Relaxed surfaces of SrZnPF (P4/nmm)

Miller indices refer to the conventional cell with roughly a = 4.0 Å, c = 9.0 Å. A slab's termination, or an adsorbate's site, needn't be the most stable one. Unless it was free, the lattice is the bulk crystal's, which may come from another functional.

A (102) slab (8 F, 8 P, 8 Sr and 8 Zn atoms), relaxed in r2SCAN+rVV10:
32
Lattice="3.9996 0 0 0 11.9967 0 0 0 25.8325" pbc="T T F"
F 1 1.25 7.644
Zn 1 7.286 7.961
P 1 4.906 8.213
Sr 1 10.901 8.352
P 3 8.426 8.476
Sr 3 2.409 8.555
F 3 11.989 9.149
Zn 3 5.904 9.175
Zn 1 4.67 10.662
F 1 10.663 10.699
P 1 2.257 11.188
Sr 1 8.244 11.241
P 3 5.75 11.674
Sr 3 11.753 11.663
Zn 3 3.343 12.171
F 3 9.331 12.154
Zn 1 1.983 13.662
F 1 7.991 13.678
Sr 1 5.569 14.169
P 1 11.572 14.158
P 3 3.068 14.644
Sr 3 9.078 14.591
F 3 6.659 15.133
Zn 3 0.655 15.17
F 1 5.333 16.684
Zn 1 11.418 16.658
Sr 1 2.916 17.278
P 1 8.895 17.356
Sr 3 6.421 17.48
P 3 0.419 17.619
Zn 3 10.036 17.871
F 3 4.075 18.189

A (101) slab (6 F, 6 P, 6 Sr and 6 Zn atoms), relaxed in r2SCAN+rVV10:
24
Lattice="3.9996 0 0 0 9.7944 0 0 0 25.7123" pbc="T T F"
P 1 6.484 7.755
F 1 2.753 8.254
Zn 3 7.433 8.39
Sr 3 4.103 8.742
Sr 1 0.72 9.604
F 3 1.995 10.055
Zn 1 6.903 10.142
P 3 8.327 10.702
P 1 4.784 11.383
F 1 1.232 11.94
Zn 3 6.135 11.927
Sr 3 2.543 12.528
Sr 1 8.879 13.184
F 3 0.396 13.773
Zn 1 5.287 13.785
P 3 6.638 14.329
P 1 3.095 15.01
Zn 3 4.52 15.57
F 1 9.427 15.658
Sr 3 0.908 16.109
Sr 1 7.319 16.971
Zn 1 3.99 17.322
F 3 8.67 17.458
P 3 4.939 17.957

A (103) slab (10 F, 10 P, 10 Sr and 10 Zn atoms), relaxed in r2SCAN+rVV10:
40
Lattice="3.9996 0 0 0 14.9634 0 0 0 26.2606" pbc="T T F"
F 3 14.07 7.666
P 1 3.635 7.846
Sr 3 1.313 8.037
Zn 1 6.013 7.972
P 3 7 8.713
F 1 11.79 8.751
Zn 3 4.485 8.993
Sr 1 9.437 9.022
Sr 3 12.836 9.653
F 3 10.334 10.008
P 1 0.508 10.273
Zn 1 2.974 10.256
F 1 8.791 11.301
P 3 3.825 11.405
Sr 1 6.333 11.427
Zn 3 1.329 11.479
Sr 3 9.713 12.421
F 3 7.229 12.503
P 1 12.239 12.453
Zn 1 14.689 12.628
Zn 3 13.093 13.632
P 3 0.58 13.807
Sr 1 3.106 13.839
F 1 5.589 13.758
Sr 3 6.486 14.833
Zn 1 11.49 14.781
P 1 8.993 14.856
F 3 4.028 14.96
Zn 3 9.845 16.004
P 3 12.31 15.988
F 1 2.485 16.252
Sr 1 14.946 16.608
Sr 3 3.381 17.239
Zn 1 8.333 17.267
F 3 1.028 17.51
P 1 5.819 17.548
Sr 1 11.505 18.224
Zn 3 6.806 18.289
P 3 9.183 18.415
F 1 13.712 18.594

A (114) slab (12 F, 12 P, 12 Sr and 12 Zn atoms), relaxed in r2SCAN+rVV10:
48
Lattice="5.6563 0 0 0 14.419 0 0 0 24.6911" pbc="T T F"
P 0 3.614 7.704
Sr 0 10.893 7.817
F 1.356 12.821 7.884
F 4.3 12.821 7.884
P 0 7.585 8.102
Zn 1.276 5.605 8.162
Zn 4.38 5.605 8.162
Sr 0 0.413 8.289
P 2.828 1.336 9.484
Sr 2.828 8.42 9.509
F 1.466 10.528 9.604
F 4.19 10.528 9.604
Zn 1.404 3.312 9.682
Zn 4.252 3.312 9.682
Sr 2.828 12.62 9.852
P 2.828 5.342 9.981
Sr 0 6.328 11.248
P 0 13.532 11.164
Zn 1.425 1.122 11.498
Zn 4.231 1.122 11.498
F 1.406 8.337 11.474
F 4.251 8.337 11.474
Sr 0 10.339 11.675
P 0 3.104 11.784
P 2.828 11.308 12.907
Sr 2.828 4.073 13.017
F 1.422 6.075 13.217
F 4.234 6.075 13.217
Zn 1.403 13.29 13.193
Zn 4.253 13.29 13.193
Sr 2.828 8.084 13.443
P 2.828 0.88 13.527
P 0 9.069 14.711
Sr 0 1.792 14.839
Zn 1.424 11.1 15.01
Zn 4.232 11.1 15.01
F 1.362 3.884 15.087
F 4.295 3.884 15.087
Sr 0 5.992 15.182
P 0 13.076 15.207
Sr 2.828 13.999 16.402
Zn 1.552 8.807 16.529
Zn 4.104 8.807 16.529
P 2.828 6.827 16.59
F 1.472 1.591 16.807
F 4.184 1.591 16.807
Sr 2.828 3.519 16.874
P 2.828 10.798 16.987

A (001) slab (4 F, 4 P, 4 Sr and 4 Zn atoms), relaxed in r2SCAN+rVV10:
16
Lattice="3.9996 0 0 0 3.9996 0 0 0 33.2811" pbc="T T F"
F 3 1 7.948
Sr 1 1 9.099
P 3 3 10.718
Zn 3 1 12.155
Zn 1 3 12.183
P 1 1 13.619
Sr 3 3 15.216
F 3 1 16.64
F 1 3 16.641
Sr 1 1 18.065
P 3 3 19.662
Zn 3 1 21.098
Zn 1 3 21.126
P 1 1 22.563
Sr 3 3 24.182
F 1 3 25.333

A (102) slab (12 F, 12 P, 12 Sr and 12 Zn atoms), relaxed in r2SCAN+rVV10 with the first 16 atoms held:
48
Lattice="3.9996 0 0 0 11.9967 0 0 0 31.7939" pbc="T T F"
Zn 1 1.996 13.661
F 1 7.994 13.661
Sr 1 5.6 14.203
P 1 11.578 14.184
P 3 3.077 14.629
Sr 3 9.055 14.611
Zn 3 0.662 15.152
F 3 6.661 15.152
F 1 5.327 16.642
Zn 1 11.326 16.642
Sr 1 2.933 17.183
P 1 8.911 17.165
P 3 0.41 17.61
Sr 3 6.388 17.591
F 3 3.994 18.132
Zn 3 9.992 18.132
F 1 1.241 7.645
Zn 1 7.279 7.968
P 1 4.899 8.217
Sr 1 10.894 8.356
P 3 8.422 8.481
Sr 3 2.405 8.555
Zn 3 5.896 9.181
F 3 11.981 9.153
Zn 1 4.671 10.671
F 1 10.664 10.708
P 1 2.246 11.187
Sr 1 8.242 11.243
P 3 5.748 11.677
Sr 3 11.752 11.661
Zn 3 3.343 12.16
F 3 9.339 12.164
F 1 2.649 19.63
Zn 1 8.646 19.634
Sr 1 0.236 20.133
P 1 6.241 20.117
Sr 3 3.746 20.551
P 3 9.742 20.607
F 3 1.324 21.086
Zn 3 7.317 21.122
F 1 0.007 22.641
Zn 1 6.092 22.613
Sr 1 9.583 23.239
P 1 3.566 23.313
Sr 3 1.094 23.438
P 3 7.09 23.576
Zn 3 4.709 23.826
F 3 10.747 24.149
